Relaxed structures from a DFT study of the aqueous cleavage of the Si-Si bond of Si(OH)3-SiH3 (a cluster model of silicon) by HF with acetic acid; 3 further explicit waters, its parts already together

They can include metastable forms and fragments. Learned potentials proposed many of the starting structures.

The reactants' complex (2 C, 1 F, 17 H, 8 O and 2 Si atoms, singlet), relaxed in B3LYP-D4 in a continuum of water:
30
pbc="F F F"
O -1.721 -0.881 -1.367
Si -1.041 -1.733 -0.106
O -0.598 -0.549 0.95
O 0.291 -2.544 -0.579
Si -2.55 -3.258 0.831
F -1.844 3.058 -0.28
C 3.608 1.899 0.939
C 2.333 1.255 0.484
O 1.929 1.309 -0.682
O 1.69 0.613 1.433
O -2.36 1.259 1.69
O -0.6 1.598 -1.704
O 2.024 -1.165 -2.079
H -2.054 -1.36 -2.142
H -1.281 0.123 1.26
H 0.835 0.172 1.122
H -1.893 -4.04 1.911
H -3.71 -2.529 1.408
H -3.048 -4.201 -0.205
H -1.293 2.427 -0.908
H 3.411 2.53 1.819
H 4.05 2.493 0.132
H 4.311 1.11 1.252
H 0.959 -2.065 -1.148
H -2.222 1.998 1.056
H -2.169 1.631 2.565
H -1.037 0.712 -1.669
H 0.295 1.461 -1.31
H 1.994 -0.268 -1.689
H 1.693 -1.056 -2.985

The products' complex (2 C, 1 F, 17 H, 8 O and 2 Si atoms, singlet), relaxed in B3LYP-D4 in a continuum of water:
30
pbc="F F F"
O 1.012 -0.378 1.951
Si 1.506 0.812 0.966
O 0.252 1.668 0.386
O 2.425 0.315 -0.266
Si -1.422 -1.8 -0.201
F 2.42 1.791 1.866
C -0.414 0.724 -4.363
C 0.172 0.848 -2.989
O -0.621 1.46 -2.127
O 1.281 0.409 -2.684
O -1.867 2.042 1.86
O -1.332 -0.138 3.402
O 1.977 -2.822 1.785
H 1.396 -1.301 1.876
H -0.119 -1.49 -0.83
H 2.017 0.337 -1.173
H -1.218 -2.73 0.936
H -2.062 -0.555 0.28
H -2.305 -2.446 -1.205
H -0.467 -0.295 2.96
H -0.769 1.706 -4.71
H 0.324 0.314 -5.061
H -1.29 0.057 -4.313
H -0.228 1.52 -1.206
H 2.944 -2.832 1.699
H -1.818 2.858 2.381
H -1.114 0.04 4.33
H -1.768 1.303 2.514
H -0.566 1.85 0.954
H 1.654 -3.267 0.985

An intermediate (2 C, 1 F, 17 H, 8 O and 2 Si atoms, singlet), relaxed in B3LYP-D4 in a continuum of water:
30
pbc="F F F"
O -0.486 1.928 -1.434
Si -0.584 0.227 -0.934
O 0.595 0.403 0.246
O -2.188 0.492 -0.48
Si -0.004 -0.702 -3.012
F -0.831 -1.531 -0.418
C 2.659 -3.993 1.638
C 1.721 -2.932 1.147
O 1.762 -1.759 1.512
O 0.83 -3.37 0.273
O -0.943 3.68 0.293
O 0.616 2.499 1.966
O -3.263 2.664 0.761
H 0.332 2.155 -1.901
H 0.697 1.705 1.372
H -2.614 -0.306 -0.134
H 0.522 0.284 -4
H -1.193 -1.349 -3.64
H 1.032 -1.762 -2.856
H 0.208 -2.635 -0.008
H 3.387 -3.569 2.34
H 2.079 -4.79 2.131
H 3.178 -4.448 0.781
H 0.909 -0.416 0.694
H -1.896 3.429 0.556
H -0.734 2.993 -0.486
H -0.333 3.349 1.045
H 1.51 2.87 2.032
H -3.987 3.039 0.236
H -2.978 1.846 0.279
